Relaxed structures from a DFT study of these cases:
- a 2-atom Fe cluster on bare monoclinic HfO2(-111)
- a single Fe adatom on bare monoclinic HfO2(-111)
- a 3-atom Fe cluster on bare monoclinic HfO2(-111)
- a 4-atom Fe cluster on bare monoclinic HfO2(-111)
- a 5-atom Fe cluster on bare monoclinic HfO2(-111)
- a 6-atom Fe cluster on bare monoclinic HfO2(-111)

They can include metastable forms and reference structures, such as a clean host or a free molecule. Learned potentials proposed many of the starting structures, and made any amorphous part.

A slab (Fe6Hf36O72, net moment 18 μB), relaxed in r2SCAN+rVV10 with the first 36 atoms held:
114
Lattice="11.8704 0 0 -4.9449 11.0328 0 0 0 27.3" pbc="T T F"
O 7.924 3.174 2
O 2.319 6.852 2
O -3.286 10.529 2
O 10.59 0.416 2.448
O 4.985 4.093 2.448
O -0.62 7.771 2.448
O 4.385 0.5 2.553
O -1.22 4.177 2.553
O 5.045 7.855 2.553
O 8.164 0.628 2.949
Hf 9.442 2.306 2.904
O 2.559 4.306 2.949
Hf 3.837 5.984 2.904
O -3.046 7.983 2.949
Hf -1.768 9.662 2.904
O 1.771 1.988 3.136
O 8.036 5.665 3.136
O 2.431 9.343 3.136
Hf 3.79 2.556 3.16
Hf -1.815 6.234 3.16
Hf 4.451 9.911 3.16
Hf 6.25 0.095 3.445
Hf 0.579 0.316 3.425
Hf 0.645 3.772 3.445
Hf 6.844 3.994 3.425
Hf 6.91 7.45 3.445
Hf 1.239 7.671 3.425
O 5.826 2.098 3.943
O 0.221 5.776 3.943
O 6.486 9.454 3.943
O -0.571 2.208 4.154
O 5.695 5.886 4.154
O 0.09 9.564 4.154
O 8.513 3.06 4.492
O 2.908 6.738 4.492
O -2.697 10.416 4.492
O 3.736 2.884 5.133
O -1.871 6.584 5.138
O 4.395 10.252 5.122
O 6.636 0.179 5.495
O 1.029 3.864 5.498
O 7.3 7.521 5.508
O 0.223 0.27 5.729
O 6.495 3.94 5.729
O 0.89 7.616 5.741
Hf 5.483 2.014 6.033
Hf -0.138 5.713 6.04
Hf 6.156 9.385 6.058
O 4.22 0.432 6.237
O -1.399 4.107 6.178
O 4.888 7.772 6.226
Hf -0.291 2.241 6.268
Hf 5.979 5.918 6.268
Hf 0.389 9.6 6.289
Hf 8.539 3.529 6.471
O 4.025 5.344 6.541
Hf 2.936 7.206 6.487
Hf -2.684 10.869 6.503
O 9.642 1.682 6.585
O -1.546 9.035 6.58
Hf 8.383 0.064 6.744
Hf 2.765 3.764 6.728
Hf -2.83 7.473 6.782
O 1.762 1.84 7.027
O 2.455 9.176 7.04
O 8.023 5.511 7.057
O 7.217 1.914 7.28
O 1.61 5.596 7.294
O -3.962 9.291 7.26
O 5.124 10.238 7.61
O 4.53 2.91 7.651
O -1.104 6.536 7.668
O -0.227 2.791 8.273
O 5.946 6.247 8.312
O 0.49 10.057 8.286
O 8.808 3.567 8.59
O 3.227 7.234 8.62
O -2.381 11.007 8.64
O 2.44 3.674 8.831
O -3.218 7.342 8.85
O 3.087 11.025 8.87
Hf 1.451 1.772 9.249
Hf 7.714 5.424 9.241
O 0.103 0.167 9.311
Hf 7.597 2.004 9.323
Hf 1.996 5.665 9.343
Hf 2.071 9.092 9.324
O 6.261 8.778 9.533
Hf -3.658 9.401 9.484
Hf 4.493 3.279 9.613
Hf 5.076 10.545 9.643
O 6.507 3.815 9.723
Hf -1.137 6.838 9.674
O 0.904 7.429 9.675
O 5.684 1.502 9.807
Hf -1.236 3.451 9.842
Hf 5.045 7.165 9.841
O -1.477 8.918 9.82
Hf -0.56 10.907 9.828
O 0.113 5.089 9.901
O 9.438 1.653 10.232
O 3.879 5.283 10.247
O 9.506 5.262 10.305
O 3.264 1.792 10.411
O 3.905 8.971 10.352
O 0.24 2.472 10.817
O 6.708 6.403 10.806
O 1.062 9.965 10.853
Fe 0.286 0.615 11.425
Fe -1.958 9.047 11.646
Fe 8.014 7.475 11.773
Fe 2.646 0.421 11.904
Fe -0.053 10.117 12.402
Fe -3.924 9.761 12.599

A slab (Fe6Hf36O72, net moment 18 μB), relaxed in r2SCAN+rVV10 with the first 36 atoms held:
114
Lattice="11.8704 0 0 -4.9449 11.0328 0 0 0 27.3" pbc="T T F"
O 7.924 3.174 2
O 2.319 6.852 2
O -3.286 10.529 2
O 10.59 0.416 2.448
O 4.985 4.093 2.448
O -0.62 7.771 2.448
O 4.385 0.5 2.553
O -1.22 4.177 2.553
O 5.045 7.855 2.553
O 8.164 0.628 2.949
Hf 9.442 2.306 2.904
O 2.559 4.306 2.949
Hf 3.837 5.984 2.904
O -3.046 7.983 2.949
Hf -1.768 9.662 2.904
O 1.771 1.988 3.136
O 8.036 5.665 3.136
O 2.431 9.343 3.136
Hf 3.79 2.556 3.16
Hf -1.815 6.234 3.16
Hf 4.451 9.911 3.16
Hf 6.25 0.095 3.445
Hf 0.579 0.316 3.425
Hf 0.645 3.772 3.445
Hf 6.844 3.994 3.425
Hf 6.91 7.45 3.445
Hf 1.239 7.671 3.425
O 5.826 2.098 3.943
O 0.221 5.776 3.943
O 6.486 9.454 3.943
O -0.571 2.208 4.154
O 5.695 5.886 4.154
O 0.09 9.564 4.154
O 8.513 3.06 4.492
O 2.908 6.738 4.492
O -2.697 10.416 4.492
O 3.737 2.894 5.136
O -1.867 6.586 5.135
O 4.395 10.269 5.108
O 6.631 0.186 5.495
O 1.038 3.858 5.501
O 7.302 7.52 5.501
O 0.224 0.275 5.731
O 6.499 3.951 5.734
O 0.891 7.617 5.738
Hf 5.478 2.017 6.032
Hf -0.124 5.71 6.022
Hf 6.166 9.382 6.047
O 4.22 0.429 6.227
O -1.395 4.109 6.166
O 4.881 7.773 6.181
Hf -0.286 2.24 6.273
Hf 5.979 5.926 6.273
Hf 0.383 9.602 6.294
Hf 8.543 3.546 6.473
Hf 2.941 7.224 6.491
Hf -2.683 10.861 6.518
O 9.648 1.686 6.617
O 4.036 5.348 6.581
O -1.547 9.027 6.576
Hf 8.378 0.065 6.717
Hf 2.771 3.76 6.74
Hf -2.846 7.485 6.773
O 2.427 9.194 7.034
O 1.77 1.829 7.054
O 8.039 5.529 7.059
O 7.216 1.935 7.273
O 1.625 5.602 7.292
O -3.973 9.288 7.253
O -1.086 6.54 7.641
O 5.092 10.181 7.573
O 4.521 2.893 7.657
O -0.211 2.828 8.267
O 6.004 6.351 8.304
O 0.416 10.031 8.316
O 8.813 3.606 8.599
O 3.268 7.264 8.629
O -2.339 10.948 8.655
O 8.011 0.019 8.842
O 2.445 3.666 8.849
O -3.159 7.407 8.864
O 0.092 0.206 9.233
Hf 1.449 1.747 9.268
Hf 7.57 2.033 9.306
Hf 7.735 5.469 9.256
Hf 2.029 5.678 9.329
Hf 2.062 9.147 9.362
Hf -3.637 9.45 9.549
Hf 4.479 3.26 9.623
O 6.491 3.836 9.65
Hf -1.085 6.855 9.596
O 0.937 7.434 9.637
O 6.269 8.839 9.647
Hf 5.067 10.667 9.566
O 5.667 1.508 9.839
Hf -1.225 3.503 9.814
O 0.148 5.105 9.9
Hf 5.038 7.168 9.858
Hf -0.514 10.825 9.95
O -1.411 8.821 10.141
O 9.439 1.69 10.189
O 3.899 5.29 10.235
O -2.32 5.331 10.299
O 3.934 9.029 10.439
O 3.242 1.779 10.476
O 0.21 2.476 10.817
O 6.691 6.327 10.799
O 1.066 9.994 10.805
Fe -0.188 0.727 11.635
Fe 2.209 0.541 11.741
Fe -2.363 9.174 11.777
Fe 7.322 7.741 11.924
Fe 5.552 9.438 11.886
Fe -4.255 9.975 12.812

A slab (Fe6Hf36O72, net moment 18 μB), relaxed in PBEsol with the first 36 atoms held:
114
Lattice="11.8704 0 0 -4.9449 11.0328 0 0 0 27.3" pbc="T T F"
O 7.924 3.174 2
O 2.319 6.852 2
O -3.286 10.529 2
O 10.59 0.416 2.448
O 4.985 4.093 2.448
O -0.62 7.771 2.448
O 4.385 0.5 2.553
O -1.22 4.177 2.553
O 5.045 7.855 2.553
O 8.164 0.628 2.949
Hf 9.442 2.306 2.904
O 2.559 4.306 2.949
Hf 3.837 5.984 2.904
O -3.046 7.983 2.949
Hf -1.768 9.662 2.904
O 1.771 1.988 3.136
O 8.036 5.665 3.136
O 2.431 9.343 3.136
Hf 3.79 2.556 3.16
Hf -1.815 6.234 3.16
Hf 4.451 9.911 3.16
Hf 6.25 0.095 3.445
Hf 0.579 0.316 3.425
Hf 0.645 3.772 3.445
Hf 6.844 3.994 3.425
Hf 6.91 7.45 3.445
Hf 1.239 7.671 3.425
O 5.826 2.098 3.943
O 0.221 5.776 3.943
O 6.486 9.454 3.943
O -0.571 2.208 4.154
O 5.695 5.886 4.154
O 0.09 9.564 4.154
O 8.513 3.06 4.492
O 2.908 6.738 4.492
O -2.697 10.416 4.492
O 3.734 2.881 5.133
O -1.875 6.576 5.138
O 4.393 10.247 5.123
O 6.633 0.18 5.493
O 1.026 3.866 5.496
O 7.298 7.52 5.507
O 0.222 0.268 5.724
O 6.495 3.937 5.725
O 0.892 7.613 5.738
Hf 5.479 2.008 6.027
Hf -0.143 5.708 6.034
Hf 6.155 9.378 6.05
O 4.217 0.428 6.238
O -1.403 4.103 6.181
O 4.885 7.77 6.227
Hf -0.291 2.243 6.263
Hf 5.983 5.918 6.268
Hf 0.39 9.599 6.286
Hf 8.532 3.525 6.473
O 4.026 5.343 6.54
Hf 2.931 7.202 6.487
Hf -2.692 10.863 6.502
O 9.639 1.682 6.582
O -1.545 9.035 6.574
Hf 8.38 0.065 6.744
Hf 2.766 3.765 6.729
Hf -2.831 7.477 6.788
O 1.755 1.84 7.022
O 2.455 9.173 7.037
O 8.017 5.506 7.059
O 7.216 1.911 7.278
O 1.611 5.591 7.293
O -3.966 9.289 7.258
O 4.527 2.908 7.645
O 5.128 10.247 7.605
O -1.104 6.536 7.662
O -0.232 2.78 8.272
O 5.942 6.25 8.31
O 0.497 10.055 8.281
O 8.806 3.562 8.595
O 3.215 7.236 8.624
O -2.396 11.006 8.632
O 2.438 3.665 8.83
O -3.224 7.332 8.843
O 3.08 11.02 8.865
Hf 1.452 1.768 9.238
Hf 7.715 5.424 9.244
Hf 7.594 2.003 9.32
Hf 1.996 5.66 9.34
Hf 2.058 9.08 9.323
O 0.096 0.165 9.352
O 6.248 8.778 9.525
Hf -3.662 9.401 9.501
Hf 4.491 3.269 9.607
Hf 5.059 10.535 9.624
O 6.502 3.812 9.719
Hf -1.145 6.828 9.666
O 0.9 7.417 9.691
O 5.681 1.5 9.811
Hf -1.235 3.438 9.842
Hf 5.043 7.162 9.835
O -1.465 8.908 9.771
Hf -0.57 10.899 9.818
O 0.114 5.076 9.902
O 9.435 1.637 10.229
O 3.877 5.274 10.236
O 9.511 5.253 10.302
O 3.897 8.973 10.347
O 3.256 1.776 10.403
O 0.24 2.443 10.813
O 6.707 6.409 10.802
O 1.046 9.955 10.859
Fe 0.281 0.587 11.399
Fe -1.957 9.067 11.58
Fe 7.996 7.535 11.704
Fe 2.584 0.396 11.827
Fe -0.114 10.116 12.339
Fe -3.903 9.732 12.546

A slab (Fe6Hf36O72, net moment 18 μB), relaxed in rev-vdW-DF2 with the first 36 atoms held:
114
Lattice="11.8704 0 0 -4.9449 11.0328 0 0 0 27.3" pbc="T T F"
O 7.924 3.174 2
O 2.319 6.852 2
O -3.286 10.529 2
O 10.59 0.416 2.448
O 4.985 4.093 2.448
O -0.62 7.771 2.448
O 4.385 0.5 2.553
O -1.22 4.177 2.553
O 5.045 7.855 2.553
O 8.164 0.628 2.949
Hf 9.442 2.306 2.904
O 2.559 4.306 2.949
Hf 3.837 5.984 2.904
O -3.046 7.983 2.949
Hf -1.768 9.662 2.904
O 1.771 1.988 3.136
O 8.036 5.665 3.136
O 2.431 9.343 3.136
Hf 3.79 2.556 3.16
Hf -1.815 6.234 3.16
Hf 4.451 9.911 3.16
Hf 6.25 0.095 3.445
Hf 0.579 0.316 3.425
Hf 0.645 3.772 3.445
Hf 6.844 3.994 3.425
Hf 6.91 7.45 3.445
Hf 1.239 7.671 3.425
O 5.826 2.098 3.943
O 0.221 5.776 3.943
O 6.486 9.454 3.943
O -0.571 2.208 4.154
O 5.695 5.886 4.154
O 0.09 9.564 4.154
O 8.513 3.06 4.492
O 2.908 6.738 4.492
O -2.697 10.416 4.492
O 3.729 2.881 5.147
O 4.39 10.249 5.138
O -1.878 6.581 5.153
O 6.637 0.182 5.507
O 1.031 3.865 5.511
O 7.302 7.521 5.522
O 0.221 0.265 5.745
O 6.492 3.936 5.745
O 0.887 7.612 5.758
Hf 5.479 2.011 6.048
Hf -0.142 5.711 6.055
Hf 6.156 9.381 6.074
O -1.404 4.102 6.198
O 4.882 7.77 6.247
O 4.213 0.427 6.261
Hf -0.291 2.242 6.286
Hf 5.981 5.918 6.292
Hf 0.391 9.6 6.312
Hf 8.53 3.52 6.493
Hf 2.928 7.197 6.507
Hf -2.693 10.856 6.525
O 9.639 1.676 6.602
O 4.023 5.339 6.559
O -1.547 9.027 6.6
Hf 8.379 0.057 6.772
Hf 2.765 3.757 6.758
Hf -2.836 7.466 6.816
O 1.755 1.833 7.058
O 8.018 5.504 7.089
O 2.453 9.172 7.064
O 7.209 1.905 7.317
O 1.603 5.587 7.33
O -3.973 9.283 7.303
O 5.135 10.241 7.649
O 4.533 2.905 7.687
O -1.099 6.529 7.704
O -0.244 2.764 8.315
O 0.48 10.043 8.326
O 5.931 6.233 8.353
O 8.81 3.555 8.628
O 3.22 7.231 8.658
O -2.391 10.997 8.68
O 2.436 3.662 8.871
O -3.222 7.328 8.891
O 3.08 11.012 8.91
Hf 1.45 1.762 9.291
Hf 7.71 5.419 9.296
O 0.099 0.158 9.426
Hf 7.591 1.995 9.373
Hf 1.992 5.656 9.391
Hf 2.056 9.081 9.378
O 6.25 8.766 9.591
Hf -3.658 9.384 9.566
Hf 4.486 3.265 9.665
Hf -1.147 6.824 9.72
O 0.897 7.417 9.746
Hf 5.06 10.527 9.687
O 6.502 3.805 9.784
O 5.676 1.488 9.862
Hf -1.241 3.432 9.902
Hf 5.034 7.147 9.9
O -1.476 8.9 9.869
Hf -0.577 10.889 9.887
O 0.111 5.069 9.961
O 9.43 1.633 10.302
O 3.866 5.271 10.314
O 9.502 5.244 10.372
O 3.892 8.962 10.424
O 3.249 1.776 10.473
O 0.255 2.451 10.875
O 6.701 6.391 10.866
O 1.053 9.956 10.919
Fe 0.266 0.595 11.525
Fe -1.962 9.059 11.71
Fe 7.976 7.513 11.83
Fe 2.589 0.398 11.954
Fe -0.087 10.12 12.449
Fe -3.933 9.721 12.665

A slab (Fe6Hf36O72, net moment 18 μB), relaxed in PBEsol with the first 36 atoms held:
114
Lattice="11.8704 0 0 -4.9449 11.0328 0 0 0 27.3" pbc="T T F"
O 7.924 3.174 2
O 2.319 6.852 2
O -3.286 10.529 2
O 10.59 0.416 2.448
O 4.985 4.093 2.448
O -0.62 7.771 2.448
O 4.385 0.5 2.553
O -1.22 4.177 2.553
O 5.045 7.855 2.553
O 8.164 0.628 2.949
Hf 9.442 2.306 2.904
O 2.559 4.306 2.949
Hf 3.837 5.984 2.904
O -3.046 7.983 2.949
Hf -1.768 9.662 2.904
O 1.771 1.988 3.136
O 8.036 5.665 3.136
O 2.431 9.343 3.136
Hf 3.79 2.556 3.16
Hf -1.815 6.234 3.16
Hf 4.451 9.911 3.16
Hf 6.25 0.095 3.445
Hf 0.579 0.316 3.425
Hf 0.645 3.772 3.445
Hf 6.844 3.994 3.425
Hf 6.91 7.45 3.445
Hf 1.239 7.671 3.425
O 5.826 2.098 3.943
O 0.221 5.776 3.943
O 6.486 9.454 3.943
O -0.571 2.208 4.154
O 5.695 5.886 4.154
O 0.09 9.564 4.154
O 8.513 3.06 4.492
O 2.908 6.738 4.492
O -2.697 10.416 4.492
O 3.735 2.889 5.136
O -1.871 6.579 5.136
O 4.392 10.258 5.109
O 6.625 0.183 5.492
O 1.035 3.86 5.499
O 7.298 7.523 5.503
O 0.225 0.27 5.728
O 6.499 3.949 5.728
O 0.892 7.611 5.734
Hf 5.472 2.011 6.026
Hf -0.132 5.705 6.018
Hf 6.162 9.376 6.043
O 4.217 0.424 6.236
O -1.397 4.104 6.168
O 4.879 7.769 6.196
Hf -0.285 2.241 6.269
Hf 5.983 5.925 6.273
Hf 0.382 9.597 6.286
Hf 8.537 3.541 6.471
Hf 2.936 7.214 6.492
Hf -2.692 10.853 6.518
O 9.645 1.686 6.604
O 4.035 5.345 6.572
O -1.553 9.025 6.564
Hf 8.374 0.07 6.715
Hf 2.772 3.76 6.741
Hf -2.848 7.487 6.786
O 1.769 1.828 7.047
O 2.425 9.187 7.033
O 8.037 5.526 7.055
O 7.215 1.932 7.264
O 1.623 5.591 7.293
O -3.981 9.286 7.267
O -1.088 6.543 7.639
O 5.094 10.203 7.567
O 4.522 2.892 7.653
O -0.209 2.821 8.261
O 6.001 6.325 8.307
O 0.406 9.999 8.309
O 8.811 3.596 8.597
O 3.253 7.249 8.633
O -2.357 10.94 8.649
O 7.983 0.008 8.83
O 2.451 3.657 8.851
O -3.163 7.392 8.869
O 0.073 0.211 9.244
Hf 7.744 5.454 9.25
Hf 1.465 1.757 9.258
Hf 7.571 2.03 9.298
Hf 2.026 5.669 9.332
Hf 2.059 9.119 9.349
Hf 4.483 3.242 9.621
Hf -1.1 6.836 9.601
O 6.256 8.827 9.599
Hf -3.647 9.469 9.569
Hf 5.025 10.65 9.556
O 6.491 3.826 9.671
O 0.924 7.417 9.657
O 5.67 1.495 9.834
Hf -1.217 3.473 9.821
O 0.145 5.089 9.898
Hf 5.044 7.136 9.865
Hf -0.504 10.811 9.933
O -1.454 8.819 10.133
O 9.426 1.664 10.174
O 3.901 5.277 10.238
O -2.315 5.305 10.296
O 3.94 9.022 10.397
O 3.251 1.752 10.469
O 0.218 2.451 10.806
O 6.741 6.349 10.795
O 1.057 9.967 10.796
Fe 0.052 0.564 11.345
Fe 2.322 0.356 11.657
Fe 5.825 9.226 11.66
Fe 7.52 7.709 11.925
Fe -2.243 9.085 11.858
Fe -4.185 9.965 12.749

A slab (Fe6Hf36O72, net moment 18 μB), relaxed in rev-vdW-DF2 with the first 36 atoms held:
114
Lattice="11.8704 0 0 -4.9449 11.0328 0 0 0 27.3" pbc="T T F"
O 7.924 3.174 2
O 2.319 6.852 2
O -3.286 10.529 2
O 10.59 0.416 2.448
O 4.985 4.093 2.448
O -0.62 7.771 2.448
O 4.385 0.5 2.553
O -1.22 4.177 2.553
O 5.045 7.855 2.553
O 8.164 0.628 2.949
Hf 9.442 2.306 2.904
O 2.559 4.306 2.949
Hf 3.837 5.984 2.904
O -3.046 7.983 2.949
Hf -1.768 9.662 2.904
O 1.771 1.988 3.136
O 8.036 5.665 3.136
O 2.431 9.343 3.136
Hf 3.79 2.556 3.16
Hf -1.815 6.234 3.16
Hf 4.451 9.911 3.16
Hf 6.25 0.095 3.445
Hf 0.579 0.316 3.425
Hf 0.645 3.772 3.445
Hf 6.844 3.994 3.425
Hf 6.91 7.45 3.445
Hf 1.239 7.671 3.425
O 5.826 2.098 3.943
O 0.221 5.776 3.943
O 6.486 9.454 3.943
O -0.571 2.208 4.154
O 5.695 5.886 4.154
O 0.09 9.564 4.154
O 8.513 3.06 4.492
O 2.908 6.738 4.492
O -2.697 10.416 4.492
O 4.389 10.263 5.125
O 3.731 2.89 5.151
O -1.874 6.582 5.15
O 6.631 0.185 5.507
O 1.041 3.86 5.513
O 7.303 7.525 5.516
O 0.224 0.27 5.75
O 6.496 3.946 5.749
O 0.888 7.611 5.755
Hf 5.475 2.015 6.048
Hf -0.13 5.709 6.039
Hf 6.161 9.38 6.065
O -1.399 4.105 6.185
O 4.876 7.769 6.209
O 4.215 0.424 6.255
Hf -0.284 2.243 6.295
Hf 5.982 5.926 6.296
Hf 0.383 9.6 6.312
Hf 8.536 3.536 6.492
Hf 2.932 7.21 6.513
Hf -2.693 10.851 6.539
O 9.646 1.68 6.628
O 4.033 5.341 6.592
O -1.554 9.021 6.591
Hf 8.375 0.06 6.747
Hf 2.77 3.752 6.77
Hf -2.851 7.476 6.811
O 1.768 1.824 7.085
O 8.036 5.524 7.085
O 2.423 9.185 7.063
O 7.209 1.926 7.305
O 1.614 5.588 7.331
O -3.986 9.282 7.304
O 5.098 10.187 7.614
O 4.528 2.889 7.695
O -1.088 6.532 7.683
O -0.218 2.817 8.305
O 5.991 6.32 8.346
O 0.395 10 8.354
O 8.815 3.594 8.631
O 3.257 7.247 8.665
O -2.349 10.936 8.693
O 7.99 0.003 8.879
O 2.449 3.656 8.895
O -3.169 7.392 8.913
O 0.078 0.202 9.303
Hf 1.458 1.751 9.319
Hf 7.736 5.453 9.303
Hf 7.571 2.025 9.352
Hf 2.021 5.667 9.383
Hf 2.057 9.123 9.406
Hf -3.635 9.451 9.614
Hf 5.038 10.64 9.623
Hf 4.478 3.241 9.679
O 6.49 3.825 9.732
Hf -1.104 6.837 9.656
O 0.917 7.422 9.708
O 6.264 8.82 9.679
O 5.667 1.487 9.889
Hf -1.224 3.473 9.882
Hf 5.038 7.134 9.923
O 0.142 5.088 9.96
Hf -0.515 10.811 9.996
O 9.423 1.664 10.25
O -1.482 8.818 10.202
O 3.89 5.278 10.314
O -2.326 5.304 10.368
O 3.245 1.751 10.532
O 3.928 9.009 10.468
O 0.226 2.463 10.875
O 6.735 6.346 10.858
O 1.052 9.959 10.866
Fe 0.018 0.584 11.493
Fe 2.306 0.352 11.771
Fe 5.76 9.238 11.811
Fe -2.271 9.08 11.968
Fe 7.484 7.695 12.052
Fe -4.229 9.964 12.896
